Relaxed structures: In0.3125Al0.6875As0.4375Sb0.5625/Al0.625Ga0.375Sb on InAs(110)

Each layer is strained to the substrate's lattice, and an alloy is one quasirandom cell.

Bulk In0.3125Al0.6875As0.4375Sb0.5625, strained in its (110) plane (11 Al, 7 As, 5 In and 9 Sb atoms), relaxed in r2SCAN+rVV10:
32
Lattice="8.6069 0 0 0 12.172 0 0 0 8.5598" pbc="T T T"
In 0.027 0.049 0.949
As 2.138 4.681 0.9
Al 0.134 6.17 0.928
Al 4.17 6.152 0.919
Sb 6.467 4.753 1.012
Sb 2.224 10.512 1.044
Sb 6.393 10.543 1.01
Al 4.289 12.122 1.038
Sb 0.046 7.641 3.143
Sb 4.259 1.395 3.241
In 2.183 3.265 3.188
Al 6.437 9.089 3.223
Sb 0.032 1.512 3.33
In 6.409 3.162 3.314
Sb 4.251 7.542 3.25
Al 2.164 9.198 3.356
As 6.35 4.704 5.423
In 0.012 6.072 5.446
As 2.13 10.574 5.43
Sb 6.485 10.606 5.419
Al 4.173 12.002 5.396
As 2.241 4.618 5.483
Al 4.275 6.049 5.49
Al 0.144 12.118 5.482
As 0.152 1.582 7.356
In 6.523 2.996 7.397
As 4.264 7.588 7.441
Al 2.169 9.015 7.396
Sb 4.18 1.481 7.467
Al 2.096 3.141 7.466
As 0.034 7.682 7.538
Al 6.434 8.912 7.481

A superlattice of the two layers (42 Al, 14 As, 12 Ga, 10 In and 50 Sb atoms), relaxed in r2SCAN:
128
Lattice="8.6069 0 0 0 12.172 0 0 0 34.6043" pbc="T T T"
As 2.164 4.648 1.009
Sb 6.449 4.649 1.009
Al 0.118 6.058 0.997
Sb 6.365 10.542 1.038
Al 4.299 12.163 0.999
In 8.602 0.007 1.067
Al 4.191 6.084 1.056
Sb 2.234 10.549 1.075
Sb 0.043 7.616 3.15
Al 6.427 9.054 3.233
Sb 4.257 1.338 3.266
In 6.4 3.1 3.347
In 2.191 3.205 3.268
Sb 4.253 7.514 3.332
Sb 0.031 1.476 3.428
Al 2.171 9.174 3.362
As 6.353 4.668 5.445
Sb 6.488 10.558 5.442
Al 4.172 11.944 5.42
As 2.239 4.589 5.536
In 0.011 6.051 5.47
As 2.127 10.52 5.462
Al 4.277 6.01 5.556
Al 0.145 12.07 5.553
As 0.153 1.533 7.424
In 6.525 2.953 7.424
Al 2.168 8.973 7.437
Sb 4.18 1.435 7.484
Al 2.094 3.096 7.504
As 4.266 7.55 7.5
Al 6.434 8.875 7.515
As 0.031 7.641 7.579
As 2.138 4.639 9.487
Al 0.131 6.12 9.524
Al 4.172 6.102 9.525
In 0.028 0.011 9.585
Sb 6.466 4.7 9.609
Sb 2.227 10.473 9.643
Sb 6.392 10.503 9.606
Al 4.291 12.087 9.628
Sb 0.048 7.583 11.745
Sb 4.258 1.362 11.831
In 2.185 3.236 11.773
Al 6.435 9.023 11.803
In 6.408 3.13 11.93
Sb 4.25 7.478 11.86
Al 2.167 9.14 11.943
Sb 0.035 1.482 11.96
As 2.132 10.521 14.006
Sb 6.48 10.554 13.976
Al 4.179 11.945 13.968
As 2.236 4.575 14.072
As 6.357 4.661 14.056
In 0.011 6.046 14.079
Al 4.28 6.013 14.125
Al 0.133 12.048 14.082
As 0.13 1.441 16.013
Sb 4.2 1.407 16.042
In 6.534 2.939 16.021
Al 2.081 2.995 15.969
Al 2.168 9.016 16.01
As 4.285 7.597 16.052
Al 6.439 8.943 16.091
As 0.019 7.688 16.16
Al 0.033 0.057 18.071
Sb 2.132 4.593 18.12
Al 0.026 6.218 18.142
Ga 4.276 6.159 18.089
Sb 6.47 4.676 18.223
Sb 2.14 10.601 18.166
Sb 6.484 10.639 18.162
Al 4.293 12.13 18.24
Sb 8.605 1.547 20.296
Al 2.149 3.104 20.337
Sb 4.303 7.627 20.318
Sb 4.307 1.552 20.373
Al 6.458 3.115 20.371
Sb 0.002 7.631 20.396
Al 2.148 9.161 20.395
Al 6.462 9.174 20.381
Al 8.604 0.056 22.514
Sb 2.154 4.606 22.537
Ga 4.304 6.138 22.513
Ga 4.306 0.058 22.561
Sb 6.453 4.607 22.565
Ga 0 6.128 22.558
Sb 2.163 10.698 22.559
Sb 6.444 10.689 22.564
Sb 0.001 1.568 24.705
Sb 4.302 1.556 24.738
Al 2.158 3.105 24.733
Al 6.449 3.099 24.741
Sb 0.002 7.65 24.718
Sb 4.3 7.637 24.704
Ga 2.156 9.172 24.722
Ga 6.448 9.166 24.728
Al 0.001 0.04 26.881
Al 4.301 0.032 26.915
Sb 2.16 4.605 26.933
Sb 6.447 4.613 26.918
Al 0.002 6.148 26.916
Ga 4.301 6.148 26.899
Sb 2.149 10.668 26.907
Sb 6.456 10.669 26.907
Sb 4.305 1.533 29.116
Sb 8.604 1.541 29.078
Al 2.155 3.08 29.123
Al 6.451 3.087 29.094
Sb 4.305 7.65 29.084
Sb 8.605 7.651 29.108
Al 2.152 9.184 29.116
Al 6.454 9.194 29.122
Ga 4.298 6.13 31.243
Al 0.008 0.069 31.297
Ga 4.297 0.056 31.316
Sb 2.157 4.605 31.308
Sb 6.449 4.613 31.262
Ga 0.004 6.127 31.261
Sb 2.157 10.692 31.315
Sb 6.45 10.692 31.332
Sb 0.024 1.66 33.426
Sb 0.015 7.609 33.437
Sb 4.283 7.582 33.445
Sb 4.282 1.585 33.484
Al 6.437 3.118 33.455
Ga 2.162 9.13 33.452
Ga 6.438 9.097 33.452
Al 2.171 3.205 33.583
